Relaxed point defects in Cu2BeSiTe4 (I-4)

Each is one defect in a periodic cell, named by the atoms that it adds and removes. Nearby atoms may have rearranged, and its site needn't be the most stable one. Unless it was free, the lattice is the bulk crystal's, which may come from another functional.

One interstitial H atom (Be6Cu12HSi6Te24, atomic moments summing to 0.6 μB), loosely relaxed in r2SCAN+rVV10:
49
Lattice="2.932 -8.7961 -5.7439 2.932 8.7961 -5.7439 8.7961 -2.932 5.7439" pbc="T T T"
Cu 5.875 -2.9 -8.622
Be 8.803 -0.03 -8.558
Cu 5.745 3.028 -8.539
Te 4.354 -4.405 -7.26
Te 7.394 -1.449 -7.195
Te 4.358 1.403 -7.199
Si 5.9 -5.803 -5.753
Cu 2.955 -2.919 -5.743
Cu 8.855 -2.936 -5.721
Si 5.897 -0.007 -5.732
Cu 2.948 2.931 -5.707
Si 5.9 5.828 -5.736
Te 13.187 -4.328 -4.279
Te 4.476 -1.516 -4.257
Te 7.337 -4.33 -4.235
Te 10.338 -1.497 -4.235
Te 7.308 1.508 -4.247
Te 4.459 4.356 -4.223
Te 4.467 -7.271 -4.071
Cu 8.817 -5.865 -2.864
Be 5.9 -2.943 -2.882
Be 11.753 -2.937 -2.873
Cu 2.945 -0.023 -2.898
Cu 8.797 -0.016 -2.862
Be 5.875 2.91 -2.861
Be 11.671 2.907 -2.909
Te 10.344 -10.221 -1.48
Te 7.319 -7.392 -1.48
Te 4.482 -4.388 -1.514
Te 10.32 -4.346 -1.485
Te 1.455 -1.605 -1.55
Te 7.285 -1.511 -1.469
Te 4.44 1.494 -1.503
Te 10.313 1.489 -1.477
Te 7.318 4.349 -1.489
Si 8.821 -8.82 -0.004
Cu 5.888 -5.882 -0.005
Si 8.803 -2.932 -0.007
Cu 0.13 0.007 -0.003
Cu 5.87 0.021 0.012
H 1.655 0.462 -0.019
Si 8.825 2.934 -0.006
Te 10.198 -7.264 1.461
Te 7.355 -4.415 1.482
Te 4.337 -1.39 1.491
Te 10.218 -1.436 1.5
Te 7.393 1.442 1.489
Cu 5.861 -2.891 2.869
Be 8.813 0.014 2.866
